Relaxed point defects in CdTe (F-43m)

Each is one defect in a periodic cell, named by the atoms that it adds and removes. Nearby atoms may have rearranged, and its site needn't be the most stable one. Unless it was free, the lattice is the bulk crystal's, which may come from another functional.

Sb in place of one Te atom (Cd64SbTe63, charge -1), relaxed in r2SCAN:
128
Lattice="-13.1153 0 13.1153 0 13.1153 13.1153 -13.1153 13.1153 0" pbc="T T T"
Cd -6.543 3.276 3.267
Cd -9.841 6.575 3.269
Cd -13.12 9.872 3.282
Cd -16.361 13.11 3.28
Te -4.916 4.921 4.916
Te -8.194 8.2 4.915
Te -11.458 11.468 4.923
Te -14.762 14.77 4.923
Cd -6.556 6.565 6.548
Cd -13.117 13.118 6.527
Cd -9.839 3.279 6.558
Cd -3.276 3.277 6.552
Cd -13.12 6.561 6.557
Cd -9.843 9.843 6.552
Te -8.192 4.922 8.187
Te -11.475 8.195 8.191
Te -4.917 8.199 8.196
Te -14.752 11.474 8.193
Te -8.193 11.472 8.194
Te -18.033 14.75 8.19
Te -11.478 14.751 8.191
Te -14.758 18.037 8.195
Cd -6.555 3.281 9.828
Cd -9.838 6.564 9.829
Cd -3.276 6.563 9.838
Cd -13.117 9.835 9.829
Cd -6.557 9.845 9.838
Cd -16.396 13.114 9.829
Cd -9.838 13.12 9.828
Cd -13.113 16.396 9.828
Cd -13.114 3.283 9.859
Cd -22.948 13.114 9.853
Te -11.45 4.923 11.457
Te -14.753 8.19 11.47
Te -8.192 8.196 11.47
Te -18.034 11.469 11.467
Te -11.474 11.47 11.474
Te -4.913 11.474 11.472
Te -21.303 14.772 11.453
Te -14.757 14.755 11.475
Te -8.194 14.751 11.475
Te -18.035 18.037 11.471
Te -11.477 18.036 11.476
Te -14.757 21.316 11.472
Cd -16.357 3.281 13.107
Cd -13.118 6.524 13.098
Cd -19.666 6.559 13.107
Cd -6.561 6.558 13.12
Cd -16.396 9.833 13.106
Cd -9.842 9.825 13.119
Cd -22.945 9.866 13.103
Cd -19.704 13.111 13.095
Cd -13.118 13.114 13.111
Cd -6.545 13.122 13.119
Cd -16.408 16.392 13.119
Cd -9.833 16.399 13.111
Cd -13.111 19.69 13.12
Cd -16.394 22.955 13.122
Cd -26.16 13.179 13.178
Cd -23.02 16.323 13.17
Te -11.479 8.178 14.748
Te -18.05 14.748 14.745
Te -21.308 18.035 14.724
Te -14.756 18.032 14.75
Te -14.761 24.58 14.732
Te -14.762 4.926 14.769
Te -18.033 8.196 14.75
Te -21.303 11.467 14.763
Te -14.757 11.47 14.752
Te -8.195 11.47 14.75
Te -4.902 14.749 14.752
Sb -24.59 14.753 14.753
Te -11.475 14.752 14.752
Te -8.195 18.035 14.754
Te -18.034 21.308 14.752
Te -11.475 21.325 14.751
Cd -23.013 13.177 16.323
Cd -26.17 16.332 16.32
Cd -16.392 6.563 16.383
Cd -19.675 9.844 16.38
Cd -13.111 9.823 16.381
Cd -16.41 13.121 16.38
Cd -9.834 13.112 16.393
Cd -19.714 16.393 16.388
Cd -13.119 16.398 16.393
Cd -22.958 19.632 16.39
Cd -16.401 19.674 16.395
Cd -19.673 22.945 16.394
Te -14.758 8.196 18.036
Te -18.036 11.472 18.033
Te -11.479 11.467 18.027
Te -21.308 14.727 18.038
Te -14.76 14.747 18.025
Te -8.193 14.753 18.028
Te -24.618 18.035 18.042
Te -18.039 18.022 18.021
Te -11.474 18.034 18.028
Te -21.321 21.301 18.021
Te -14.754 21.307 18.027
Te -18.034 24.586 18.026
Cd -22.953 16.394 19.638
Cd -13.109 6.562 19.671
Cd -16.391 9.846 19.67
Cd -9.835 9.83 19.666
Cd -19.672 13.127 19.671
Cd -13.114 13.12 19.674
Cd -16.401 16.397 19.667
Cd -19.68 19.667 19.661
Cd -16.394 22.952 19.668
Cd -19.67 26.226 19.669
Te -14.756 11.474 21.314
Te -18.031 14.751 21.311
Te -11.475 14.752 21.31
Te -21.318 18.022 21.306
Te -14.753 18.023 21.305
Te -24.591 21.313 21.312
Te -18.037 21.301 21.301
Te -21.316 24.585 21.302
Cd -19.669 16.397 22.945
Cd -22.949 19.675 22.943
Cd -16.394 19.668 22.944
Cd -19.675 22.949 22.941
Cd -16.388 13.13 22.954
Cd -26.221 22.959 22.953
Te -14.752 14.732 24.582
Te -18.029 18.023 24.59
Te -21.311 21.306 24.588
Te -24.603 24.584 24.578

Sb in place of one Te atom (Cd64SbTe63, charge +1), relaxed in r2SCAN:
128
Lattice="-13.1153 0 13.1153 0 13.1153 13.1153 -13.1153 13.1153 0" pbc="T T T"
Cd -3.302 3.319 0.049
Cd -6.558 6.549 0.017
Cd -9.796 9.81 0.047
Cd -3.259 0.025 3.272
Cd -6.569 3.278 3.292
Cd -9.829 6.542 3.292
Cd -3.299 6.569 3.315
Cd -6.538 9.809 3.312
Cd -13.087 9.853 3.273
Te -4.927 4.908 4.935
Te -8.2 8.183 4.935
Te -11.471 11.485 4.927
Te -14.742 14.757 4.926
Cd -6.543 6.569 6.564
Cd -9.829 9.849 6.551
Cd -3.289 9.826 6.625
Cd -13.128 13.105 6.572
Cd -16.381 16.401 6.554
Cd -0.099 6.64 6.732
Cd -6.477 13.018 6.724
Cd -9.873 16.359 6.672
Te -8.213 4.897 8.15
Te -11.504 8.204 8.155
Te -14.78 11.446 8.182
Te -18.023 14.723 8.156
Te -4.935 8.177 8.263
Te -8.219 11.425 8.278
Te -11.524 14.706 8.276
Te -14.805 18.011 8.284
Cd -6.567 3.264 9.741
Cd -9.854 6.545 9.739
Cd -13.146 9.814 9.822
Cd -16.416 13.085 9.822
Cd -6.569 9.823 9.899
Cd -9.865 13.085 9.896
Cd -3.249 13.124 9.892
Cd -13.148 16.369 9.899
Cd -6.573 16.384 9.872
Cd -16.411 19.665 9.905
Cd -9.847 19.657 9.875
Cd -13.105 22.985 9.898
Te -11.64 4.973 11.292
Te -21.251 14.587 11.289
Te -14.794 8.163 11.439
Te -18.061 11.432 11.441
Te -8.286 8.172 11.491
Te -11.517 11.423 11.5
Te -4.902 11.476 11.515
Te -14.806 14.711 11.502
Te -8.215 14.738 11.5
Te -18.056 17.946 11.498
Te -11.489 18.011 11.503
Te -14.749 21.325 11.518
Cd -10.163 2.948 12.442
Cd -6.175 6.944 12.78
Cd -12.956 0.162 12.977
Cd -13.199 6.543 13.126
Cd -16.423 9.805 13.087
Cd -19.688 13.034 13.122
Cd -13.154 13.078 13.13
Cd -6.564 13.121 13.13
Cd -9.852 16.377 13.144
Cd -13.109 19.666 13.134
Cd -9.897 9.832 13.186
Cd -16.401 16.335 13.189
Cd -16.238 23.11 13.152
Te -14.558 24.78 14.744
Te -14.771 4.917 14.814
Te -11.513 8.117 14.769
Te -18.035 8.183 14.767
Te -21.301 11.447 14.81
Te -14.797 11.426 14.752
Te -8.217 11.467 14.754
Te -18.11 14.712 14.769
Te -11.504 14.72 14.753
Te -4.925 14.752 14.766
Te -14.756 18.006 14.758
Te -8.202 18.02 14.762
Te -11.469 21.298 14.769
Te -17.927 21.411 14.777
Te -22.126 17.216 14.911
Sb -24.205 15.126 15.008
Cd -13.157 9.792 16.39
Cd -6.62 9.818 16.396
Cd -16.437 13.07 16.387
Cd -9.871 13.095 16.399
Cd -19.878 16.175 16.449
Cd -13.131 16.355 16.402
Cd -23.175 19.463 16.448
Cd -16.411 19.607 16.395
Cd -22.885 13.131 16.47
Cd -26.201 16.45 16.468
Te -18.184 17.971 17.901
Te -21.372 21.155 17.897
Te -11.506 11.427 18.013
Te -14.798 14.715 18.012
Te -8.21 14.728 18.017
Te -11.495 18.016 18.017
Te -14.782 21.32 17.972
Te -18.023 24.563 17.973
Te -14.784 8.193 18.087
Te -18.032 11.441 18.085
Te -21.312 14.624 18.291
Te -24.72 18.033 18.294
Cd -9.859 9.715 19.56
Cd -13.154 13.073 19.643
Cd -6.541 13.094 19.618
Cd -16.512 16.369 19.559
Cd -9.866 16.362 19.636
Cd -19.719 19.629 19.639
Cd -13.137 19.692 19.614
Cd -16.416 22.933 19.65
Te -14.864 18.048 21.163
Te -21.293 24.472 21.165
Te -11.507 14.717 21.268
Te -18.068 21.273 21.254
Te -14.753 11.472 21.36
Te -17.998 14.762 21.377
Te -21.318 18.025 21.354
Te -24.579 21.346 21.381
Cd -9.818 12.993 22.757
Cd -13.235 16.411 22.761
Cd -16.433 19.649 22.909
Cd -19.695 22.911 22.914
Te -14.737 14.842 24.601
Te -18.038 18.03 24.6
Te -21.307 21.299 24.604
Te -24.498 24.608 24.605

Sb in place of one Te atom (Cd64SbTe63, atomic moments summing to 0.6 μB), relaxed in r2SCAN:
128
Lattice="-13.1153 0 13.1153 0 13.1153 13.1153 -13.1153 13.1153 0" pbc="T T T"
Cd -6.557 9.836 3.28
Cd -13.121 9.853 3.287
Cd -16.371 13.122 3.268
Te -4.916 4.911 4.915
Te -8.196 8.189 4.919
Te -11.465 11.466 4.925
Te -14.71 14.771 4.879
Cd -3.26 3.279 6.54
Cd -13.106 13.116 6.543
Cd -6.557 6.559 6.556
Cd -9.838 9.837 6.556
Cd -6.552 13.117 6.563
Te -8.2 4.91 8.192
Te -11.483 8.194 8.19
Te -4.918 8.192 8.196
Te -14.757 11.48 8.189
Te -8.196 11.469 8.196
Te -18.032 14.752 8.194
Te -11.475 14.753 8.197
Te -14.752 18.028 8.195
Cd -6.574 3.278 9.845
Cd -9.834 6.573 9.822
Cd -3.278 6.56 9.835
Cd -13.116 9.842 9.829
Cd -6.556 9.843 9.835
Cd -0.002 9.836 9.835
Cd -16.393 13.116 9.839
Cd -9.835 13.116 9.834
Cd -13.11 16.395 9.839
Te -11.489 4.931 11.442
Te -14.766 8.202 11.462
Te -8.196 8.195 11.473
Te -18.045 11.477 11.47
Te -11.476 11.472 11.474
Te -4.917 11.471 11.474
Te -21.357 14.765 11.503
Te -14.755 14.753 11.477
Te -8.196 14.752 11.476
Te -18.036 18.025 11.472
Te -11.475 18.035 11.478
Te -14.757 21.305 11.474
Cd -13.128 6.561 13.092
Cd -6.549 6.572 13.107
Cd -16.402 9.842 13.11
Cd -9.841 9.835 13.117
Cd -3.278 9.839 13.114
Cd -22.949 9.851 13.117
Cd -19.702 13.108 13.114
Cd -13.116 13.115 13.115
Cd -6.554 13.118 13.115
Cd -16.401 16.39 13.121
Cd -9.836 16.397 13.114
Cd -13.114 19.68 13.121
Cd -9.904 3.329 13.165
Cd -26.179 13.156 13.157
Te -14.764 4.93 14.746
Te -11.481 8.185 14.746
Te -18.046 14.746 14.747
Te -14.757 24.582 14.741
Te -18.034 8.194 14.751
Te -21.311 11.464 14.772
Te -14.758 11.471 14.751
Te -8.198 11.472 14.751
Sb -24.587 14.727 14.752
Te -11.477 14.752 14.753
Te -4.913 14.752 14.752
Te -21.298 18.047 14.755
Te -14.758 18.029 14.753
Te -8.198 18.035 14.754
Te -18.033 21.312 14.757
Te -11.48 21.316 14.757
Cd -13.038 3.331 16.334
Cd -16.397 6.569 16.395
Cd -9.828 6.567 16.393
Cd -13.115 9.832 16.382
Cd -6.554 9.845 16.393
Cd -16.406 13.116 16.385
Cd -9.839 13.114 16.391
Cd -22.999 13.162 16.355
Cd -19.692 16.379 16.4
Cd -13.12 16.394 16.393
Cd -6.557 16.394 16.385
Cd -16.399 19.669 16.395
Cd -9.843 19.68 16.389
Te -14.755 8.196 18.034
Te -18.034 11.47 18.035
Te -11.481 11.467 18.025
Te -21.303 14.727 18.045
Te -14.764 14.746 18.026
Te -8.199 14.753 18.029
Te -18.039 18.024 18.026
Te -11.479 18.031 18.03
Te -21.308 21.319 18.034
Te -14.759 21.305 18.032
Te -18.025 24.6 18.028
Te -24.575 18.052 18.054
Cd -13.116 6.572 19.679
Cd -16.394 9.842 19.673
Cd -9.839 9.841 19.67
Cd -13.123 13.111 19.665
Cd -6.561 13.115 19.666
Cd -22.934 16.384 19.667
Cd -16.403 16.391 19.668
Cd -9.846 16.391 19.668
Cd -19.675 19.668 19.667
Cd -13.123 19.669 19.672
Cd -16.396 22.954 19.668
Te -14.756 11.469 21.313
Te -18.033 14.749 21.313
Te -11.485 14.746 21.305
Te -21.31 18.03 21.316
Te -14.762 18.024 21.305
Te -24.587 21.312 21.313
Te -18.038 21.31 21.305
Te -21.314 24.594 21.312
Cd -16.398 13.118 22.947
Cd -19.669 16.393 22.95
Cd -16.401 19.668 22.943
Cd -19.679 22.95 22.947
Cd -9.856 13.111 22.958
Cd -13.138 16.377 22.955
Cd -22.949 19.674 22.951
Te -14.762 14.723 24.583
Te -18.031 18.026 24.591
Te -21.313 21.31 24.593
Te -24.604 24.574 24.584
Cd -16.377 16.385 26.216
Cd -19.671 19.672 26.226

One interstitial H atom (Cd27HTe27, charge +1), loosely relaxed in r2SCAN:
55
Lattice="9.8365 0 -9.8365 0 9.8365 -9.8365 9.8365 9.8365 0" pbc="T T T"
H 10.676 10.849 -18.804
Te 14.779 14.776 -18.003
Te 18.006 17.99 -17.989
Te 11.716 11.713 -17.789
Te 8.193 11.455 -14.751
Te 14.75 11.494 -14.759
Te 11.452 8.17 -14.739
Te 11.511 14.78 -14.726
Te 18.029 14.756 -14.747
Te 14.763 18.036 -14.747
Cd 6.564 6.576 -13.109
Cd 9.839 9.849 -13.097
Cd 13.116 13.119 -13.083
Te 11.456 4.923 -11.484
Te 8.196 8.196 -11.477
Te 14.752 8.189 -11.481
Te 4.922 11.455 -11.482
Te 11.475 11.467 -11.475
Te 17.988 11.526 -11.523
Te 8.193 14.743 -11.48
Te 14.763 14.756 -11.479
Te 11.522 17.994 -11.503
Cd 6.521 3.296 -9.804
Cd 9.839 6.589 -9.835
Cd 6.575 9.849 -9.835
Cd 13.108 9.833 -9.845
Cd 9.827 13.11 -9.846
Cd 13.119 16.356 -9.807
Te 8.192 4.922 -8.216
Te 4.931 8.171 -8.22
Te 11.474 8.195 -8.199
Te 8.197 11.467 -8.198
Te 14.737 11.463 -8.206
Te 11.471 14.72 -8.203
Cd 6.527 0.036 -6.553
Cd 3.285 3.281 -6.553
Cd 6.556 6.553 -6.551
Cd 13.119 6.602 -6.556
Cd 9.827 9.833 -6.565
Cd 6.588 13.12 -6.558
Cd 9.867 16.356 -6.554
Cd 3.375 9.703 -6.459
Cd 9.739 3.413 -6.433
Te 4.918 4.901 -4.92
Te 8.191 8.188 -4.921
Te 11.468 11.463 -4.939
Cd 3.284 0.037 -3.312
Cd 0.032 3.295 -3.319
Cd 6.556 3.279 -3.281
Cd 3.289 6.553 -3.28
Cd 9.821 6.553 -3.288
Cd 6.53 9.832 -3.307
Cd 9.446 9.46 -0.391
Cd 3.396 3.408 -0.101
Cd 6.546 6.549 -0.016

One interstitial Na atom (Cd64NaTe64, charge +1), relaxed in r2SCAN:
129
Lattice="-13.1153 0 13.1153 0 13.1153 13.1153 -13.1153 13.1153 0" pbc="T T T"
Cd -0.009 0.012 0.008
Cd -3.272 3.274 0.007
Cd -6.55 6.55 0.002
Cd -9.849 9.849 0.003
Cd -3.27 0.012 3.27
Cd -6.549 3.283 3.28
Cd -0.007 3.273 3.272
Cd -9.835 6.562 3.286
Cd -3.28 6.55 3.28
Cd -13.115 9.848 3.28
Cd -6.559 9.836 3.287
Cd -9.845 13.116 3.28
Te -4.92 4.918 4.921
Te -8.197 8.196 4.921
Te -11.475 11.473 4.919
Te -14.754 14.754 4.92
Cd -6.548 0.006 6.545
Cd -3.281 3.282 6.549
Cd -0.002 6.548 6.549
Cd -16.392 9.849 6.546
Cd -13.115 13.115 6.549
Cd -9.846 16.393 6.549
Cd -9.835 3.29 6.559
Cd -13.108 6.562 6.559
Cd -6.559 6.561 6.559
Cd -9.836 9.838 6.558
Cd -3.286 9.836 6.559
Cd -6.559 13.109 6.56
Te -8.196 4.919 8.197
Te -11.474 8.195 8.197
Te -4.92 8.196 8.198
Te -14.752 11.467 8.194
Te -8.196 11.472 8.198
Te -11.47 14.748 8.194
Te -18.039 14.756 8.194
Te -14.759 18.037 8.194
Cd -9.848 0.006 9.845
Cd -13.114 3.282 9.845
Cd -6.559 3.289 9.834
Cd -16.393 6.549 9.844
Cd -9.836 6.56 9.835
Cd -3.286 6.562 9.835
Cd -13.108 9.836 9.835
Cd -6.558 9.838 9.836
Cd -0.002 9.848 9.847
Cd -16.363 13.149 9.805
Cd -9.835 13.11 9.835
Cd -3.279 13.114 9.845
Cd -13.147 16.364 9.804
Cd -6.547 16.392 9.847
Cd -19.548 9.97 9.961
Cd -9.965 19.549 9.967
Te -11.474 4.918 11.474
Te -14.751 8.19 11.469
Te -8.196 8.195 11.474
Te -11.475 11.473 11.475
Te -4.918 11.473 11.476
Te -8.192 14.748 11.472
Te -21.315 14.756 11.469
Te -14.755 14.754 11.485
Te -18.034 18.034 11.475
Te -14.757 21.315 11.471
Te -17.953 11.551 11.556
Te -11.554 17.951 11.555
Cd -9.845 3.282 13.112
Cd -13.114 6.55 13.113
Cd -6.559 6.562 13.108
Cd -16.363 9.804 13.146
Cd -9.835 9.836 13.107
Cd -3.28 9.847 13.114
Cd -19.705 13.148 13.147
Cd -13.11 13.111 13.109
Cd -6.549 13.114 13.114
Cd -16.4 16.403 13.109
Cd -9.804 16.364 13.146
Cd -13.146 19.705 13.146
Te -14.754 4.917 14.755
Te -18.039 8.191 14.759
Te -11.47 8.19 14.751
Te -21.315 11.467 14.759
Te -14.755 11.483 14.755
Te -8.192 11.466 14.752
Te -24.59 14.754 14.755
Te -18.024 14.754 14.755
Te -11.484 14.753 14.755
Te -4.919 14.754 14.755
Te -21.315 18.036 14.75
Te -14.754 18.024 14.755
Te -8.193 18.037 14.759
Te -18.038 21.314 14.751
Te -11.471 21.315 14.759
Te -14.754 24.59 14.755
Cd -9.845 6.548 16.391
Cd -13.147 9.804 16.362
Cd -6.545 9.848 16.391
Cd -16.4 13.111 16.4
Cd -9.804 13.147 16.361
Cd -19.706 16.364 16.364
Cd -13.109 16.403 16.4
Cd -16.364 19.705 16.364
Te -14.757 8.191 18.04
Te -18.034 11.473 18.035
Te -11.555 11.551 17.952
Te -21.316 14.749 18.041
Te -14.754 14.753 18.025
Te -8.194 14.757 18.039
Te -24.594 18.029 18.031
Te -17.955 17.95 17.956
Te -11.474 18.034 18.035
Te -14.751 21.314 18.039
Te -18.029 24.595 18.03
Te -21.31 21.308 18.062
Cd -9.963 9.964 19.543
Cd -19.545 19.545 19.546
Cd -13.146 13.147 19.704
Cd -16.363 16.363 19.705
Te -14.757 11.467 21.316
Te -18.038 14.748 21.317
Te -11.471 14.757 21.315
Te -14.75 18.036 21.316
Te -21.313 18.059 21.315
Te -24.561 21.31 21.313
Na -21.313 21.312 21.313
Te -18.063 21.311 21.312
Te -21.313 24.56 21.31
Te -14.754 14.754 24.591
Te -18.03 18.029 24.595
Te -21.313 21.312 24.562
Te -24.595 24.595 24.595

One interstitial Cl atom (Cd27ClTe27, atomic moments summing to 0.7 μB), relaxed in r2SCAN:
55
Lattice="9.8365 0 -9.8365 0 9.8365 -9.8365 9.8365 9.8365 0" pbc="T T T"
Te 18.08 17.988 -18.077
Te 11.536 11.535 -17.985
Te 14.769 14.715 -18.02
Cd 13.163 16.422 -16.381
Te 15.068 18.053 -15.074
Te 11.481 8.144 -14.784
Te 8.269 11.49 -14.78
Te 18.024 14.714 -14.767
Te 14.738 11.464 -14.734
Te 11.49 14.795 -14.739
Cd 16.384 16.426 -13.167
Cd 9.872 9.82 -13.145
Cd 6.521 13.018 -13.148
Cd 13.104 13.141 -13.099
Cd 9.732 16.305 -13.081
Cl 12.772 17.609 -12.771
Te 11.501 4.914 -11.498
Te 14.788 8.145 -11.48
Te 8.217 8.169 -11.516
Te 4.918 11.416 -11.453
Te 11.487 11.443 -11.486
Te 17.993 11.54 -11.535
Te 8.103 14.571 -11.476
Te 14.739 14.8 -11.493
Te 10.693 17.521 -10.698
Cd 6.538 3.361 -9.887
Cd 9.852 6.561 -9.852
Cd 6.571 9.764 -9.85
Cd 13.15 9.819 -9.866
Cd 9.789 0.296 -9.785
Cd 9.818 13.046 -9.819
Cd 6.58 16.329 -9.839
Cd 13.081 16.31 -9.732
Te 14.782 11.492 -8.271
Te 8.214 4.914 -8.217
Te 4.904 8.157 -8.196
Te 11.513 8.167 -8.219
Te 8.182 11.383 -8.184
Te 11.475 14.572 -8.109
Cd 6.754 0.143 -6.752
Cd 6.564 6.533 -6.563
Cd 9.851 9.763 -6.571
Cd 6.564 13.066 -6.559
Cd 9.847 16.328 -6.575
Cd 9.884 3.359 -6.537
Cd 3.293 9.817 -6.543
Cd 13.144 13.016 -6.523
Te 4.929 4.858 -4.935
Te 8.195 8.156 -4.906
Te 11.452 11.413 -4.919
Cd 3.677 0.2 -3.675
Cd 0.033 3.309 -3.3
Cd 3.318 6.547 -3.31
Cd 6.554 9.818 -3.285
Cd 3.303 3.307 -0.023

One interstitial O atom (Cd27OTe27, charge +2), loosely relaxed in r2SCAN:
55
Lattice="9.8365 0 -9.8365 0 9.8365 -9.8365 9.8365 9.8365 0" pbc="T T T"
Te 18.045 17.984 -18.074
Te 11.563 11.464 -18.026
Te 14.779 14.785 -18.008
Cd 9.881 6.57 -16.358
Cd 9.825 13.069 -16.404
Te 14.755 11.455 -14.776
Te 11.453 14.65 -14.758
Te 18.022 14.743 -14.819
Te 11.486 8.184 -14.747
Te 8.204 11.453 -14.676
Te 14.358 17.753 -14.324
Cd 9.85 3.36 -13.149
Cd 9.866 9.78 -13.079
Cd 13.104 13.045 -13.119
Cd 6.684 6.446 -13.039
O 13.346 16.825 -12.834
Te 11.853 17.769 -11.831
Te 18.003 11.479 -11.591
Te 11.474 4.912 -11.479
Te 8.213 8.159 -11.453
Te 14.723 8.188 -11.512
Te 11.453 11.448 -11.465
Te 14.726 14.695 -11.493
Te 5.004 11.549 -11.383
Te 8.209 14.765 -11.447
Cd 16.331 6.565 -9.901
Cd 13.069 9.78 -9.876
Cd 16.392 13.105 -9.858
Cd 13.138 3.369 -9.828
Cd 9.839 6.526 -9.814
Cd 6.575 9.776 -9.82
Cd 9.809 13.075 -9.842
Cd 3.339 6.443 -9.699
Cd 9.543 0.383 -9.571
Te 8.194 4.854 -8.204
Te 4.939 8.154 -8.189
Te 11.462 8.171 -8.198
Te 8.179 11.439 -8.211
Te 14.67 11.472 -8.241
Te 11.416 14.722 -8.198
Cd 6.882 0.382 -6.903
Cd 3.273 3.342 -6.555
Cd 6.581 6.523 -6.564
Cd 13.011 6.472 -6.595
Cd 9.799 9.796 -6.596
Cd 6.547 13.082 -6.584
Cd 3.317 9.778 -6.534
Te 11.389 11.533 -5.013
Te 4.927 4.902 -4.93
Te 8.196 8.165 -4.938
Cd 9.774 6.472 -3.364
Cd 3.267 0.467 -3.265
Cd 6.562 3.353 -3.262
Cd 3.274 6.531 -3.294
Cd 6.517 9.781 -3.336

One interstitial O atom (Cd64OTe64, charge -2), relaxed in r2SCAN:
129
Lattice="-13.1153 0 13.1153 0 13.1153 13.1153 -13.1153 13.1153 0" pbc="T T T"
Cd -6.528 6.545 0.064
Cd -9.859 9.873 0.067
Te -4.918 4.909 4.913
Te -8.193 8.201 4.914
Te -11.486 11.473 4.914
Te -14.754 14.756 4.916
Cd -6.535 0.071 6.534
Cd -0.068 6.535 6.534
Cd -16.332 9.86 6.532
Cd -9.863 16.332 6.531
Cd -6.556 6.556 6.552
Cd -9.842 9.84 6.555
Cd -13.126 13.115 6.569
Cd -16.399 16.389 6.568
Te -8.196 4.915 8.197
Te -11.479 8.196 8.199
Te -4.915 8.196 8.196
Te -14.753 11.502 8.215
Te -8.197 11.478 8.199
Te -11.505 14.743 8.21
Te -18.002 14.757 8.219
Te -14.766 18.001 8.213
Cd -9.841 6.554 9.838
Cd -13.131 9.843 9.839
Cd -6.556 9.839 9.843
Cd -9.839 13.131 9.839
Cd -19.671 16.382 9.838
Cd -16.383 19.674 9.838
Cd -9.86 0.071 9.859
Cd -16.328 6.543 9.867
Cd -0.066 9.872 9.857
Cd -16.442 13.069 9.934
Cd -6.53 16.334 9.864
Cd -13.048 16.463 9.901
Te -11.347 18.161 11.345
Te -18.153 11.351 11.355
Te -11.481 4.906 11.476
Te -14.752 8.224 11.511
Te -8.197 8.191 11.48
Te -11.479 11.481 11.482
Te -4.914 11.473 11.486
Te -8.209 14.744 11.506
Te -21.289 14.757 11.506
Te -14.742 14.762 11.467
Te -18.029 18.031 11.479
Te -14.766 21.304 11.502
Cd -9.895 16.472 13.046
Cd -13.038 19.624 13.037
Cd -13.126 6.565 13.106
Cd -9.835 9.844 13.128
Cd -16.429 9.955 13.078
Cd -19.567 13.075 13.065
Cd -13.113 13.141 13.127
Cd -6.571 13.113 13.126
Cd -22.942 16.385 13.113
Cd -16.373 16.397 13.118
Cd -19.668 19.676 13.133
Cd -16.4 22.934 13.132
Cd -13.111 26.221 13.112
Te -11.503 8.203 14.738
Te -11.456 14.773 14.75
Te -21.295 17.997 14.745
Te -14.733 18.051 14.735
Te -14.757 4.91 14.753
Te -17.998 8.225 14.756
Te -21.286 11.511 14.756
Te -14.732 11.483 14.774
Te -8.216 11.5 14.755
Te -24.598 14.753 14.756
Te -18.028 14.769 14.758
Te -4.916 14.753 14.755
Te -8.205 18.009 14.765
Te -18.002 21.282 14.762
Te -11.502 21.303 14.766
Te -14.757 24.59 14.758
Cd -9.86 6.53 16.326
Cd -6.53 9.861 16.332
Cd -16.403 6.567 16.382
Cd -19.666 9.847 16.375
Cd -22.947 13.11 16.385
Cd -16.376 13.145 16.393
Cd -9.941 13.06 16.443
Cd -26.223 16.407 16.402
Cd -13.114 16.405 16.378
Cd -6.575 16.383 16.397
Cd -16.445 19.555 16.445
Cd -9.835 19.678 16.382
Cd -13.132 22.934 16.4
Cd -16.402 26.227 16.403
Cd -13.05 9.891 16.455
Cd -19.61 16.449 16.459
Te -21.313 21.308 17.825
Te -14.77 8.205 18.004
Te -18.025 11.486 18.027
Te -21.304 14.736 18.006
Te -14.748 14.781 18.041
Te -8.224 14.751 18.003
Te -24.59 18.035 18.037
Te -11.473 18.038 18.035
Te -14.76 21.281 18.003
Te -18.035 24.59 18.037
Te -11.345 11.337 18.162
Te -18.157 18.145 18.158
Cd -13.062 13.065 19.56
Cd -16.457 16.458 19.619
Cd -16.381 9.846 19.671
Cd -19.671 13.129 19.672
Cd -9.837 16.381 19.672
Cd -13.132 19.678 19.671
Cd -20.022 20.023 20.021
Cd -22.607 22.613 20.016
Te -14.757 11.509 21.285
Te -18.005 14.738 21.305
Te -11.506 14.751 21.285
Te -21.311 17.824 21.311
Te -14.744 18.005 21.306
Te -24.802 21.314 21.311
O -21.312 21.323 21.312
Te -17.828 21.311 21.314
Te -21.309 24.8 21.316
Cd -22.604 20.027 22.601
Cd -20.017 22.611 22.61
Cd -16.385 13.108 22.945
Cd -13.113 16.379 22.936
Te -14.756 14.749 24.597
Te -18.035 18.036 24.591
Te -24.59 24.592 24.59
Te -21.315 21.315 24.8
Cd -16.404 16.401 26.221
